Relaxed crystal structures

CoNi (Pm-3m), relaxed in r2SCAN:
{"group": "Pm-3m", "cell": {"a": 2.799}, "sites": [["Co", "1a", 0, 0, 0], ["Ni", "1b", 0.5, 0.5, 0.5]]}
